Relaxed structures: SnS on Bi2Se3

In the stack, the two sheets are strained by up to about 3% to share a cell.

The stack (Bi28S24Se42Sn24), relaxed in r2SCAN+rVV10:
118
Lattice="14.5252 0 0 4.0336 14.2564 0 0 0 27.1882" pbc="T T F"
Se 3.717 2.006 7
Se 10.98 2.012 6.999
Se 7.402 4.041 7
Se 14.67 4.045 6.999
Se 3.829 6.082 6.999
Se 11.089 6.079 6.998
Se 7.515 8.118 6.998
Se 14.782 8.116 6.997
Se 3.947 10.154 6.998
Se 11.207 10.155 6.998
Se 7.636 12.19 6.999
Se 14.901 12.192 6.998
Se 4.066 14.228 7
Se 11.325 14.231 7
Bi 6.344 10.176 8.55
Bi 6.114 2.033 8.552
Bi 13.372 2.03 8.557
Bi 2.536 4.07 8.554
Bi 9.807 4.07 8.553
Bi 6.231 6.106 8.555
Bi 13.495 6.107 8.554
Bi 2.656 8.142 8.551
Bi 9.924 8.141 8.558
Bi 13.609 10.177 8.559
Bi 10.033 12.21 8.555
Bi 17.292 12.215 8.558
Bi 13.72 14.247 8.558
Bi 6.455 14.253 8.553
Se 12.114 0.007 10.496
Se 1.271 2.038 10.504
Se 8.527 2.033 10.518
Se 4.955 4.072 10.509
Se 12.214 4.069 10.509
Se 8.637 6.106 10.5
Se 15.901 6.106 10.503
Se 5.072 8.145 10.502
Se 12.328 8.139 10.487
Se 8.766 10.19 10.498
Se 16.02 10.18 10.493
Se 5.188 12.218 10.511
Se 12.459 12.229 10.492
Se 8.879 14.254 10.521
Bi 7.263 0.007 12.447
Bi 3.791 6.116 12.446
Bi 7.477 8.147 12.43
Bi 14.752 8.149 12.446
Bi 3.911 10.185 12.439
Bi 11.175 10.18 12.428
Bi 7.601 12.224 12.438
Bi 14.874 12.221 12.441
Bi 0.003 0.007 12.451
Bi 3.688 2.046 12.452
Bi 10.954 2.045 12.458
Bi 7.376 4.08 12.452
Bi 14.636 4.084 12.459
Bi 11.067 6.114 12.452
Se 2.395 0.026 14.019
Se 9.665 0.015 14.019
Se 6.084 2.066 14.024
Se 13.349 2.066 14.03
Se 2.503 4.113 14.025
Se 9.771 4.103 14.028
Se 13.451 6.139 14.026
Se 6.194 6.157 14.013
Se 2.603 8.17 14.014
Se 9.898 8.193 14.006
Se 6.295 10.197 14.002
Se 13.591 10.221 14.008
Se 10.003 12.227 14.002
Se 17.274 12.25 14.014
Sn 9.235 1.175 17.23
Sn 3.533 2.339 17.225
Sn 12.333 3.543 17.212
Sn 6.618 4.707 17.25
Sn 15.438 5.916 17.215
Sn 4.013 8.301 17.241
Sn 15.886 11.857 17.231
Sn 4.464 14.232 17.219
Sn 9.699 7.086 17.269
Sn 12.786 9.475 17.254
Sn 7.098 10.69 17.267
Sn 10.18 13.066 17.26
S 11.853 0.957 17.625
S 14.947 3.339 17.628
S 3.528 5.714 17.624
S 12.324 6.888 17.637
S 6.628 8.089 17.628
S 15.412 9.268 17.619
S 9.715 10.466 17.629
S 3.985 11.646 17.633
S 12.798 12.837 17.621
S 6.14 2.131 17.666
S 9.233 4.502 17.658
S 7.076 14.023 17.654
S 0.181 0.371 19.765
S 8.993 1.553 19.786
S 3.28 2.747 19.763
S 12.087 3.931 19.767
S 6.37 5.125 19.782
S 15.185 6.307 19.762
S 9.469 7.496 19.805
S 3.746 8.685 19.782
S 12.564 9.872 19.8
S 6.844 11.058 19.811
S 15.648 12.249 19.778
S 9.938 13.434 19.813
Sn 12.096 0.57 20.175
Sn 6.384 1.755 20.204
Sn 15.192 2.946 20.175
Sn 9.479 4.126 20.197
Sn 3.755 5.324 20.175
Sn 12.572 6.504 20.18
Sn 6.852 7.701 20.178
Sn 15.656 8.887 20.17
Sn 9.948 10.08 20.178
Sn 4.227 11.264 20.18
Sn 13.034 12.456 20.174
Sn 7.325 13.64 20.196
